Relaxed point defects in NiCa2La2O8 (P21/c)

Each is one defect in a periodic cell, named by the atoms that it adds and removes. Nearby atoms may have rearranged, and its site needn't be the most stable one. Unless it was free, the lattice is the bulk crystal's, which may come from another functional.

Ni in place of one Ca atom (Ca15La16Ni9O64, charge +1, atomic moments summing to 1 μB), loosely relaxed in r2SCAN:
104
Lattice="-3.8319 6.2121 8.5196 3.8319 6.2121 -8.5196 -12.628 0 0.0088" pbc="T T T"
Ni -8.646 6.233 -8.43
O -4.39 6.122 -7.761
O 2.24 6.166 -7.723
Ca 0.048 6.84 -7.089
O -8.098 5.224 -6.962
O -1.886 5.262 -7.022
La -3.267 6.709 -5.557
La -9.358 6.723 -5.476
O 1.514 4.781 -5.252
O -4.733 4.695 -5.167
O -0.961 6.837 -4.556
O -7.316 6.896 -4.211
Ni 1.885 9.3 -4.246
O -1.641 5.6 -4.024
O -7.975 5.614 -3.788
O -6.102 3.268 -3.453
O 0.186 3.302 -3.503
O -6.127 9.471 -3.504
O 0.171 9.473 -3.444
O -10.35 7.674 -3.287
O -4.077 7.689 -3.334
La -5.648 5.68 -2.96
La 0.633 5.718 -3.041
Ca -8.184 2.436 -2.923
Ca -1.849 2.432 -2.86
Ca -1.89 8.581 -2.896
O -10.028 4.047 -2.781
Ca -8.189 8.683 -2.82
O -3.724 10.252 -2.832
O -3.674 4.005 -2.727
O -10.041 10.252 -2.736
O -0.726 7.109 -1.508
Ca -2.54 5.523 -1.383
Ca -8.83 5.585 -1.413
O -6.985 7.175 -1.442
La -5.06 2.555 -1.269
La -11.382 2.661 -1.302
La -5.053 8.801 -1.25
La -11.397 8.763 -1.247
O -0.404 4.524 -0.955
O -6.661 4.585 -0.918
O -6.745 10.773 -0.946
O -0.273 10.88 -0.907
O -10.939 6.328 -0.792
O -4.581 6.402 -0.764
O -2.715 8.804 -0.415
O -9.12 2.493 -0.296
O -9.152 8.635 -0.251
O -2.847 2.429 -0.188
Ni -6.367 0.018 -0.009
Ni -6.291 6.232 0.037
Ni -0.011 6.166 -0.003
O -3.401 10.053 0.079
O -9.724 3.766 0.162
O -3.535 3.678 0.305
O -9.829 9.879 0.265
O -1.721 5.996 0.801
O -8.001 6.061 0.821
Ni -9.851 1.005 0.915
O -5.957 1.628 0.949
O -12.266 7.812 0.951
O -5.906 7.881 0.988
O -11.738 1.643 1.095
La -7.529 3.648 1.256
La -1.286 3.609 1.285
La -7.607 9.802 1.267
La -1.243 9.869 1.263
Ca -10.103 6.818 1.413
Ca -3.785 6.828 1.431
O -11.928 5.217 1.512
O -5.588 5.276 1.555
O -9.049 1.98 2.42
Ca -10.778 3.524 2.727
O -2.655 8.401 2.713
O -2.633 2.136 2.782
O -8.94 8.343 2.781
Ca -10.711 10.02 2.84
Ca -4.466 3.718 2.88
Ca -4.498 9.99 2.869
La -13.299 6.732 2.985
La -6.977 6.71 3.032
O -8.668 4.69 3.263
O -2.341 4.742 3.307
O -6.589 2.924 3.445
O -12.848 9.166 3.443
O -12.875 2.939 3.477
O -6.527 9.113 3.482
O -4.747 6.845 4.092
O -11.108 6.867 4.073
Ni -1.941 9.336 4.224
Ni -8.259 3.114 4.26
Ni -8.222 9.286 4.287
O -5.424 5.607 4.63
O -11.837 5.67 4.634
O -7.843 7.621 5.247
O -14.213 7.686 5.195
La -9.533 5.678 5.494
La -3.145 5.691 5.529
O -10.859 7.165 7.01
Ca -12.651 5.515 7.073
Ca -6.316 5.606 7.131
O -4.382 7.219 7.09
O -8.483 6.327 7.75
O -14.55 6.424 7.931

Ni in place of one Ca atom (Ca15La16Ni9O64, charge -1, atomic moments summing to 2.9 μB), loosely relaxed in r2SCAN:
104
Lattice="-3.8319 6.2121 8.5196 3.8319 6.2121 -8.5196 -12.628 0 0.0088" pbc="T T T"
Ni -8.713 6.242 -8.461
O -4.279 6.056 -7.785
O 2.175 6.114 -7.713
Ca 0.033 6.848 -7.086
O -8.098 5.263 -6.981
O -1.846 5.268 -7.012
La -3.264 6.741 -5.564
La -9.37 6.74 -5.505
O -4.733 4.706 -5.173
O 1.522 4.774 -5.23
O -0.945 6.835 -4.551
Ni 1.904 3.12 -4.276
O -7.319 6.904 -4.228
Ni 1.897 9.309 -4.246
O -1.613 5.586 -4.035
O -7.97 5.61 -3.825
O -6.098 3.274 -3.461
O 0.189 3.29 -3.497
O -6.127 9.468 -3.492
O 0.184 9.475 -3.453
O -4.026 7.631 -3.304
O -10.349 7.674 -3.29
La -5.65 5.688 -2.962
La 0.637 5.714 -3.038
Ca -8.174 2.437 -2.896
Ca -1.856 2.421 -2.884
Ca -1.908 8.645 -2.904
O -10.031 4.053 -2.767
Ca -8.177 8.687 -2.817
O -3.67 4.005 -2.737
O -10.033 10.246 -2.728
O -3.652 10.313 -2.626
O -0.73 7.142 -1.501
O -6.994 7.165 -1.459
Ca -2.542 5.538 -1.401
Ca -8.832 5.567 -1.416
La -11.399 2.625 -1.294
La -5.064 2.55 -1.269
La -5.029 8.814 -1.267
La -11.389 8.766 -1.245
O -0.401 4.549 -0.963
O -6.718 10.755 -0.959
O -6.671 4.568 -0.93
O -0.317 10.822 -0.916
O -10.934 6.342 -0.789
O -4.591 6.378 -0.775
O -9.102 2.499 -0.369
O -2.829 2.454 -0.222
O -9.158 8.639 -0.229
O -2.826 8.691 -0.168
Ni -6.299 6.221 0.021
Ni -0.008 6.182 0
O -9.742 3.759 0.134
O -3.513 3.706 0.268
O -9.829 9.893 0.273
O -3.519 9.927 0.352
O -1.714 6.015 0.8
O -8.007 6.055 0.8
Ni -9.781 0.994 0.86
O -5.953 1.636 0.943
O -12.071 1.684 1
O -12.251 7.819 0.965
O -5.927 7.864 0.973
La -7.556 3.629 1.269
La -1.272 3.613 1.277
La -7.58 9.82 1.258
La -1.243 9.871 1.286
Ca -10.095 6.806 1.428
Ca -3.775 6.882 1.401
O -11.918 5.221 1.512
O -5.587 5.279 1.534
O -9.026 1.972 2.396
Ca -10.735 3.493 2.745
O -2.629 2.155 2.773
O -8.946 8.358 2.768
O -2.621 8.381 2.754
Ca -10.714 10.049 2.837
Ca -4.471 9.979 2.84
Ca -4.461 3.752 2.871
La -13.289 6.725 3.006
La -6.975 6.712 3.001
O -8.689 4.751 3.239
O -2.317 4.75 3.32
O -6.549 2.945 3.44
O -12.857 2.951 3.491
O -6.521 9.116 3.466
O -12.831 9.174 3.462
O -4.719 6.843 4.035
O -11.103 6.872 4.1
Ni -8.239 3.122 4.267
Ni -8.221 9.291 4.273
O -5.403 5.603 4.559
O -11.83 5.676 4.66
O -7.844 7.633 5.22
O -14.191 7.688 5.206
La -9.487 5.65 5.508
La -3.155 5.693 5.546
O -10.843 7.149 7.007
O -4.462 7.188 7.039
Ca -12.657 5.532 7.084
Ca -6.345 5.593 7.159
O -14.644 6.41 7.83
O -8.446 6.363 7.755
Ni -10.173 6.213 8.51

Ni in place of one Ca atom (Ca15La16Ni9O64, charge -3, atomic moments summing to 4.9 μB), loosely relaxed in r2SCAN:
104
Lattice="-3.8319 6.2121 8.5196 3.8319 6.2121 -8.5196 -12.628 0 0.0088" pbc="T T T"
O -4.327 6.011 -7.776
O 2.217 6.123 -7.715
O -1.874 5.23 -7.004
O -7.993 5.362 -6.957
Ca 0.069 6.701 -6.966
La -3.288 6.742 -5.57
La -9.396 6.758 -5.457
O 1.312 5.01 -5.397
O -4.743 4.714 -5.152
O -1.035 6.879 -4.493
Ni -4.393 3.084 -4.221
O -7.286 6.889 -4.227
Ni -4.427 9.314 -4.245
Ni 1.89 9.294 -4.23
O -1.672 5.602 -4.006
O -7.88 5.548 -3.887
O 0.197 3.243 -3.497
O -6.123 9.434 -3.462
O -6.098 3.264 -3.43
O 0.168 9.458 -3.442
O -4.042 7.626 -3.299
O -10.202 7.452 -3.156
La 0.641 5.68 -3.066
Ca -8.195 2.474 -2.909
La -5.632 5.684 -2.923
Ca -1.916 8.641 -2.886
Ca -1.844 2.445 -2.83
O -10.042 4.06 -2.812
Ca -8.196 8.687 -2.8
O -3.686 4.011 -2.717
O -10.028 10.241 -2.692
O -3.669 10.311 -2.642
Ca -8.872 5.616 -1.475
O -0.716 7.117 -1.525
Ca -2.523 5.54 -1.398
O -6.969 7.191 -1.427
La -11.314 2.592 -1.3
La -11.387 8.723 -1.26
La -5.066 2.534 -1.236
La -5.01 8.807 -1.234
O -0.386 4.515 -0.968
O -6.743 10.752 -0.967
O -6.641 4.609 -0.904
O -0.285 10.83 -0.885
O -10.943 6.326 -0.765
O -4.56 6.395 -0.722
O -8.952 2.658 -0.55
O -2.777 2.494 -0.306
O -2.717 8.785 -0.293
O -9.201 8.601 -0.14
O -9.689 3.836 0.018
Ni -0.007 6.165 -0.011
Ni -6.355 12.403 -0.003
Ni -12.534 0.052 0.063
Ni -6.282 6.234 0.055
O -3.487 3.724 0.206
O -3.442 9.992 0.252
O -9.926 9.809 0.397
O -1.7 6.011 0.761
O -8 6.079 0.814
O -5.963 1.615 0.965
O -12.08 1.705 1.007
O -12.279 7.808 0.951
O -5.879 7.879 1.03
Ni -9.998 0.78 1.074
La -7.6 3.634 1.251
La -1.283 3.636 1.29
La -7.617 9.818 1.262
La -1.232 9.902 1.299
Ca -10.115 6.817 1.44
O -11.934 5.214 1.512
Ca -3.733 6.722 1.524
O -5.609 5.253 1.567
O -9.11 1.954 2.344
O -2.619 8.379 2.708
O -2.642 2.16 2.75
Ca -10.773 3.561 2.805
O -8.939 8.362 2.795
Ca -4.465 9.897 2.829
Ca -4.458 3.695 2.881
Ca -10.716 10.054 2.861
La -13.305 6.727 3.017
La -6.988 6.725 3.026
O -8.696 4.726 3.239
O -2.528 5.007 3.174
O -6.59 2.934 3.431
O -12.823 9.195 3.431
O -12.87 2.957 3.496
O -6.537 9.131 3.49
O -11.03 6.813 3.995
O -4.814 6.891 4.14
Ni -1.931 9.331 4.213
O -11.67 5.528 4.457
O -5.48 5.633 4.647
O -13.979 7.395 5.349
O -7.851 7.639 5.252
La -9.466 5.625 5.512
La -3.147 5.668 5.51
Ca -12.695 5.681 6.997
O -10.824 7.136 6.984
O -4.434 7.18 7.045
Ca -6.327 5.582 7.165
O -8.436 6.349 7.787
O -14.644 6.427 7.888

Ni in place of one La atom (Ca16La15Ni9O64, charge +1, atomic moments summing to 3.7 μB), loosely relaxed in r2SCAN:
104
Lattice="-3.8319 6.2121 8.5196 3.8319 6.2121 -8.5196 -12.628 0 0.0088" pbc="T T T"
O -4.189 6.022 -7.742
O 2.227 6.214 -7.609
Ca -6.218 6.942 -7.226
Ca 0.074 6.848 -7.071
O -1.777 5.239 -7.023
O -8.114 5.505 -6.899
Ni -9.423 7.091 -6.035
O 1.472 8.13 -5.688
La -3.141 6.714 -5.536
O 1.496 4.705 -5.239
O -4.787 4.769 -5.185
O -0.905 6.878 -4.543
O -8.239 6.731 -4.425
Ni -4.404 9.278 -4.252
Ni -4.408 3.115 -4.238
O -7.824 5.49 -4.154
Ni -10.656 9.24 -4.229
O -1.534 5.609 -4.025
O -6.123 3.307 -3.457
O 0.228 3.263 -3.484
O -6.108 9.407 -3.455
O 0.236 9.454 -3.494
O -3.988 7.636 -3.283
La 0.786 5.768 -3.13
O -10.336 7.739 -3.139
Ca -8.175 2.427 -2.892
Ca -1.851 2.467 -2.875
La -5.591 5.675 -2.935
Ca -1.849 8.66 -2.888
O -9.978 4.047 -2.776
Ca -8.219 8.678 -2.791
O -3.689 10.248 -2.77
O -9.995 10.283 -2.759
O -3.696 4.061 -2.712
Ca -2.453 5.638 -1.488
O -7.024 7.122 -1.526
O -0.662 7.156 -1.548
La -11.371 2.652 -1.307
Ca -8.864 5.516 -1.326
La -5.066 2.55 -1.233
La -11.418 8.806 -1.217
La -5.024 8.808 -1.246
O -0.383 4.561 -0.993
O -6.711 10.733 -0.967
O -6.664 4.571 -0.925
O -0.359 10.854 -0.884
O -10.915 6.359 -0.787
O -4.582 6.377 -0.789
O -9.096 2.496 -0.276
O -2.724 8.781 -0.28
O -9.212 8.705 -0.151
O -2.889 2.411 -0.109
Ni -12.599 0.081 0.013
Ni -6.302 6.216 0.01
Ni 0.004 6.195 -0.034
Ni -6.313 12.39 -0.007
O -3.425 10.022 0.216
O -9.798 3.716 0.272
O -9.88 9.96 0.357
O -3.633 3.571 0.501
O -1.722 6.026 0.739
O -8.009 6.053 0.812
O -5.954 1.595 0.945
O -12.238 1.721 0.971
O -12.259 7.848 0.959
O -5.915 7.874 0.954
La -1.273 3.641 1.24
La -7.547 3.617 1.287
La -7.576 9.835 1.274
Ca -10.114 6.86 1.413
Ca -3.759 6.854 1.376
La -1.22 9.963 1.353
O -11.937 5.244 1.488
O -5.605 5.291 1.522
O -2.613 8.363 2.733
O -8.974 2.091 2.798
O -8.939 8.382 2.786
Ca -10.747 9.966 2.818
Ca -10.771 3.74 2.857
Ca -4.45 3.789 2.886
Ca -4.453 9.938 2.856
La -13.296 6.728 2.958
La -6.974 6.738 3.01
O -8.621 4.706 3.312
O -2.267 4.675 3.266
O -12.814 2.798 3.443
O -6.529 2.928 3.454
O -12.817 9.124 3.451
O -6.535 9.156 3.485
O -11.028 6.777 3.963
O -4.716 6.814 4.007
Ni -1.91 9.299 4.234
O -11.731 5.545 4.483
O -5.406 5.574 4.527
O -14.153 7.647 5.207
O -7.86 7.678 5.229
La -9.486 5.653 5.523
La -3.147 5.685 5.518
O -10.846 7.125 6.998
O -4.532 7.188 7.011
Ca -12.669 5.563 7.106
Ca -6.354 5.56 7.128
O -8.434 6.339 7.727
O -14.745 6.423 7.711

Ni in place of one La atom (Ca16La15Ni9O64, charge -1, atomic moments summing to 1.9 μB), loosely relaxed in r2SCAN:
104
Lattice="-3.8319 6.2121 8.5196 3.8319 6.2121 -8.5196 -12.628 0 0.0088" pbc="T T T"
Ni -8.813 6.191 -8.452
Ni -2.467 6.209 -8.502
O 2.102 5.996 -7.763
O -4.188 6.055 -7.699
O -8.078 5.176 -7.045
O -1.769 5.258 -7.006
Ca -6.356 6.777 -6.993
Ca 0.151 6.813 -7.04
La -3.12 6.726 -5.531
Ni -9.273 7.372 -5.464
O 1.438 4.628 -5.209
O -4.839 4.786 -5.217
O -7.534 6.814 -4.554
O -0.877 6.86 -4.544
Ni -4.439 3.121 -4.258
Ni -4.393 9.301 -4.25
O -1.526 5.596 -4.037
O -7.928 5.51 -3.927
O -10.261 7.68 -3.458
O -6.102 9.453 -3.457
O 0.215 9.468 -3.5
O 0.186 3.197 -3.45
O -6.137 3.278 -3.442
O -4.007 7.656 -3.307
La 0.775 5.696 -3.123
La -5.7 5.725 -3.022
Ca -8.194 8.642 -2.857
Ca -1.854 8.658 -2.871
Ca -8.203 2.411 -2.847
Ca -1.882 2.438 -2.846
O -3.721 4.065 -2.77
O -10.04 3.974 -2.733
O -3.689 10.234 -2.741
O -10.023 10.276 -2.746
O -0.679 7.138 -1.562
Ca -2.505 5.561 -1.456
O -7.019 7.149 -1.494
Ca -8.833 5.507 -1.421
La -5.063 2.594 -1.255
La -11.39 8.802 -1.269
La -11.377 2.57 -1.235
La -5.046 8.787 -1.242
O -0.356 4.561 -0.998
O -0.365 10.78 -0.974
O -6.674 4.574 -0.935
O -6.691 10.779 -0.936
O -10.889 6.391 -0.847
O -4.6 6.376 -0.806
O -9.068 2.538 -0.317
O -2.81 2.499 -0.28
O -9.094 8.703 -0.323
O -2.794 8.692 -0.226
Ni 0.025 6.203 -0.057
Ni -6.302 6.21 0.006
O -9.787 3.748 0.233
O -3.493 3.744 0.237
O -9.782 9.949 0.182
O -3.522 9.907 0.297
O -1.68 6.032 0.741
O -8.013 6.047 0.799
O -12.234 7.855 0.918
O -5.905 1.645 0.968
O -5.918 7.862 0.971
O -12.311 1.571 1.14
La -1.245 3.615 1.225
La -7.565 3.623 1.275
Ca -10.09 6.903 1.349
La -7.592 9.849 1.268
Ca -3.746 6.845 1.357
La -1.246 9.927 1.351
O -11.885 5.266 1.461
O -5.595 5.272 1.517
O -2.516 2.179 2.729
O -8.974 8.398 2.749
O -8.949 2.147 2.771
Ca -4.434 3.741 2.843
O -2.642 8.284 2.78
Ca -4.474 9.885 2.845
Ca -10.732 3.801 2.864
Ca -10.848 10.002 2.937
La -13.275 6.719 2.97
La -6.993 6.738 2.995
O -8.595 4.74 3.326
O -2.332 4.789 3.288
O -6.517 2.933 3.467
O -12.811 3.055 3.475
O -12.861 9.081 3.499
O -6.567 9.167 3.471
O -11.002 6.811 3.979
O -4.802 6.855 4.079
Ni -1.904 3.141 4.236
Ni -1.955 9.236 4.272
O -11.691 5.566 4.481
O -5.476 5.597 4.572
O -7.887 7.689 5.204
O -14.154 7.596 5.254
La -9.481 5.676 5.545
La -3.187 5.717 5.541
O -10.845 7.143 7.026
Ca -6.356 5.539 7.142
O -4.543 7.18 7.067
Ca -12.705 5.575 7.173
O -8.428 6.374 7.74
O -14.754 6.412 7.807

Ni in place of one La atom (Ca16La15Ni9O64, charge -3, atomic moments summing to 3.9 μB), loosely relaxed in r2SCAN:
104
Lattice="-3.8319 6.2121 8.5196 3.8319 6.2121 -8.5196 -12.628 0 0.0088" pbc="T T T"
O 2.024 6.084 -7.897
O -4.226 6.062 -7.709
O -1.8 5.292 -6.98
Ca -6.426 6.899 -7.017
Ca 0.206 6.799 -6.885
O -8.34 5.417 -6.786
La -3.177 6.774 -5.544
O 1.395 4.998 -5.371
O -4.737 4.717 -5.197
Ni -9.396 5.715 -4.954
O -6.901 6.829 -4.625
O -0.977 6.897 -4.466
O -7.63 5.584 -4.214
O -1.635 5.62 -4.001
O -6.08 3.236 -3.452
O 0.206 3.275 -3.476
O -6.128 9.499 -3.484
O -9.894 6.921 -3.429
O 0.213 9.452 -3.421
O -4.038 7.694 -3.326
Ca -8.193 8.407 -3.207
La -5.581 5.65 -2.98
La 0.702 5.721 -3.048
Ca -8.182 2.42 -2.876
Ca -1.843 2.461 -2.85
Ca -1.872 8.666 -2.855
O -9.968 4.008 -2.759
O -3.669 4.03 -2.762
O -9.958 10.105 -2.695
O -3.72 10.263 -2.744
Ca -8.893 5.62 -1.478
O -7.015 7.15 -1.537
O -0.707 7.163 -1.524
Ca -2.479 5.518 -1.379
La -11.341 2.548 -1.297
La -5.107 8.789 -1.281
La -5.034 2.547 -1.238
La -11.391 8.815 -1.226
O -6.695 4.571 -0.96
O -0.322 4.58 -0.971
O -6.695 10.797 -0.917
O -0.387 10.75 -0.901
O -10.923 6.426 -0.796
O -4.593 6.377 -0.792
O -2.735 2.532 -0.419
O -9.121 2.509 -0.242
O -2.873 8.687 -0.236
Ni -6.318 0.014 0.025
Ni -0.066 0.049 0.048
Ni -6.32 6.221 -0.014
Ni 0.006 6.227 -0.012
O -9.276 8.684 -0.018
O -3.419 3.778 0.081
O -9.817 3.76 0.239
O -3.593 9.907 0.284
O -9.924 9.963 0.435
O -12.242 1.752 0.812
O -1.685 6.04 0.762
O -8.033 6.071 0.77
O -5.948 7.863 0.94
O -5.943 1.664 0.964
O -12.274 7.902 0.953
La -7.579 3.66 1.246
La -1.242 3.522 1.291
La -7.586 9.874 1.271
La -1.323 9.944 1.261
Ca -3.731 6.84 1.411
Ca -10.117 6.883 1.408
O -11.908 5.316 1.493
O -5.617 5.288 1.496
O -8.939 2.238 2.724
O -2.768 2.381 2.705
O -2.64 8.397 2.738
Ca -10.79 3.825 2.833
O -8.908 8.366 2.774
Ca -10.745 9.955 2.842
Ca -4.467 3.864 2.931
Ca -4.44 9.979 2.862
La -13.318 6.745 2.993
La -6.978 6.747 2.996
O -8.612 4.797 3.312
O -2.476 5.064 3.27
O -12.867 3.146 3.426
O -6.54 2.986 3.468
O -6.506 9.15 3.458
O -12.842 9.258 3.463
O -11.004 6.877 3.974
O -4.803 6.875 4.101
Ni -1.943 3.195 4.196
Ni -8.25 3.137 4.251
Ni -8.207 9.297 4.269
Ni -1.923 9.314 4.251
O -11.64 5.582 4.413
O -5.458 5.599 4.568
O -7.822 7.639 5.229
O -13.967 7.384 5.362
La -9.498 5.694 5.538
La -3.142 5.672 5.547
O -10.857 7.149 7.024
O -4.505 7.136 6.965
Ca -12.726 5.6 7.097
Ca -6.38 5.617 7.071
O -14.771 6.309 7.848
O -8.448 6.383 7.758

Ni in place of one La atom (Ca16La15Ni9O64, charge -2, atomic moments summing to 2.9 μB), loosely relaxed in r2SCAN:
104
Lattice="-3.8319 6.2121 8.5196 3.8319 6.2121 -8.5196 -12.628 0 0.0088" pbc="T T T"
Ni -2.49 6.221 -8.49
O 2.028 6.059 -7.842
O -4.219 6.05 -7.685
O -1.778 5.303 -6.983
Ca -6.417 6.913 -7.024
Ca 0.153 6.92 -7.015
O -8.317 5.405 -6.789
La -3.174 6.777 -5.541
O -4.724 4.709 -5.19
O 1.527 4.757 -5.236
Ni -9.342 5.646 -4.928
O -6.869 6.84 -4.636
O -0.92 6.858 -4.528
O -7.588 5.593 -4.22
O -1.605 5.604 -4.036
O -6.085 3.236 -3.45
O 0.206 3.289 -3.482
O -9.879 6.891 -3.454
O -6.135 9.51 -3.488
O 0.209 9.459 -3.414
O -4.036 7.699 -3.331
Ca -8.188 8.392 -3.223
La -5.559 5.655 -2.977
La 0.702 5.745 -3.032
Ca -8.176 2.407 -2.873
Ca -1.878 8.668 -2.859
Ca -1.856 2.441 -2.847
O -9.973 4.017 -2.787
O -3.66 4.019 -2.754
O -9.967 10.118 -2.696
O -3.723 10.266 -2.746
Ca -8.873 5.62 -1.475
O -7.006 7.151 -1.541
O -0.707 7.165 -1.53
Ca -2.481 5.515 -1.371
La -11.376 2.582 -1.266
La -5.102 8.792 -1.283
La -5.052 2.558 -1.247
La -11.387 8.823 -1.235
O -6.689 4.577 -0.961
O -0.325 4.58 -0.974
O -6.684 10.783 -0.896
O -0.381 10.759 -0.904
O -10.918 6.428 -0.812
O -4.585 6.377 -0.785
O -2.783 2.489 -0.354
O -9.12 2.524 -0.282
O -2.863 8.69 -0.241
Ni -6.315 6.224 -0.012
Ni 0.011 6.227 -0.023
O -9.257 8.701 -0.039
Ni -0.064 0.049 0.053
O -3.442 3.762 0.113
O -9.802 3.782 0.203
O -3.563 9.924 0.273
O -9.906 9.978 0.419
O -12.244 1.747 0.82
O -1.68 6.039 0.758
O -8.028 6.078 0.767
O -12.269 7.898 0.944
O -5.94 7.868 0.945
O -5.951 1.668 0.955
La -7.581 3.664 1.242
La -1.288 9.914 1.231
La -1.25 3.513 1.305
La -7.57 9.857 1.297
Ca -3.746 6.828 1.411
Ca -10.103 6.883 1.389
O -11.896 5.317 1.484
O -5.621 5.291 1.502
O -8.945 2.253 2.716
O -2.773 2.386 2.717
O -2.641 8.397 2.732
Ca -10.798 3.835 2.844
O -8.915 8.357 2.78
Ca -10.72 9.956 2.844
Ca -4.47 3.87 2.932
La -13.324 6.722 2.95
Ca -4.464 9.984 2.857
La -6.982 6.737 3.002
O -8.625 4.805 3.314
O -2.477 5.073 3.281
O -12.875 3.157 3.43
O -6.542 2.987 3.468
O -6.505 9.139 3.468
O -12.843 9.238 3.458
O -11.056 6.893 4.023
O -4.808 6.876 4.117
Ni -8.254 3.144 4.249
Ni -1.949 3.208 4.199
Ni -1.931 9.305 4.242
Ni -8.206 9.29 4.275
O -11.737 5.633 4.503
O -5.454 5.598 4.587
O -7.832 7.636 5.232
O -14.162 7.658 5.194
La -9.51 5.696 5.54
La -3.16 5.678 5.547
O -10.886 7.129 7.034
O -4.524 7.138 6.988
Ca -6.387 5.594 7.091
Ca -12.704 5.477 7.19
O -8.459 6.387 7.747
O -14.756 6.339 7.798

Ni in place of one La atom (Ca16La15Ni9O64, charge +2, atomic moments summing to 2.7 μB), loosely relaxed in r2SCAN:
104
Lattice="-3.8319 6.2121 8.5196 3.8319 6.2121 -8.5196 -12.628 0 0.0088" pbc="T T T"
Ni 3.784 6.19 -8.451
O 2.057 5.947 -7.817
O -4.18 6.032 -7.714
Ca -6.315 6.814 -7.078
Ca 0.127 6.8 -7.079
O -1.761 5.203 -7.029
La -3.123 6.686 -5.53
Ni -9.427 7.504 -5.42
O 1.456 4.654 -5.183
O -4.831 4.761 -5.219
O -7.828 6.87 -4.74
O -0.85 6.855 -4.571
Ni -4.427 3.113 -4.253
O -7.97 5.614 -4.3
Ni -4.381 9.255 -4.243
O -1.494 5.599 -4.039
O -10.134 7.671 -3.578
O -6.143 3.3 -3.471
O -6.097 9.398 -3.464
O 0.259 9.456 -3.525
O 0.218 3.235 -3.417
O -3.977 7.595 -3.279
La 0.779 5.729 -3.108
La -5.635 5.647 -2.982
Ca -1.824 8.671 -2.947
Ca -8.175 2.425 -2.846
Ca -1.882 2.485 -2.842
O -9.985 4.027 -2.725
O -3.729 4.081 -2.745
Ca -8.202 8.797 -2.728
O -3.68 10.191 -2.723
O -10.046 10.31 -2.734
O -7.048 7.084 -1.561
Ca -2.489 5.668 -1.504
O -0.688 7.214 -1.548
La -11.376 2.609 -1.25
Ca -8.875 5.488 -1.292
La -5.091 8.734 -1.3
La -5.063 2.547 -1.245
La -11.426 8.863 -1.219
O -0.382 4.62 -1.008
O -6.728 10.73 -0.981
O -0.37 10.811 -0.994
O -6.679 4.535 -0.947
O -10.909 6.431 -0.841
O -4.605 6.356 -0.788
O -9.113 8.701 -0.327
O -9.137 2.492 -0.216
O -2.846 2.461 -0.171
O -2.786 8.761 -0.197
Ni 0.008 6.255 -0.054
Ni -6.318 6.18 0.001
Ni -6.3 12.381 0.003
O -9.765 9.947 0.208
O -9.853 3.699 0.344
O -3.531 9.819 0.332
O -3.58 3.608 0.44
O -1.712 6.095 0.727
O -8.021 6.009 0.808
O -5.937 7.833 0.937
O -5.912 1.587 0.954
O -12.217 7.899 0.95
La -1.232 3.689 1.194
O -12.43 1.513 1.268
La -7.56 3.581 1.293
La -7.559 9.824 1.26
O -11.917 5.292 1.446
Ca -3.798 6.789 1.449
Ca -10.098 6.872 1.377
La -1.202 9.969 1.431
O -11.863 11.355 1.429
O -5.619 5.255 1.513
O -2.319 2.097 2.738
O -8.946 2.089 2.8
Ca -10.699 3.807 2.844
Ca -4.453 3.758 2.844
O -2.622 8.32 2.796
O -8.929 8.366 2.751
Ca -10.748 9.859 2.79
Ca -4.473 9.921 2.928
La -13.256 6.746 2.989
La -7.006 6.728 3.007
O -8.571 4.688 3.341
O -2.328 4.78 3.277
O -6.515 2.902 3.451
O -12.772 3.15 3.499
O -12.825 9.121 3.524
O -6.554 9.162 3.491
O -10.966 6.791 3.945
O -4.773 6.84 4.026
Ni -14.493 3.19 4.248
Ni -14.555 9.272 4.3
O -11.676 5.563 4.46
O -5.444 5.589 4.546
O -7.866 7.683 5.233
O -14.139 7.629 5.275
La -9.476 5.653 5.535
La -3.18 5.749 5.535
Ca -6.329 5.619 7.029
O -10.83 7.136 7.026
O -4.553 7.228 7.085
Ca -12.704 5.631 7.163
O -8.424 6.309 7.738
O -14.795 6.459 7.819
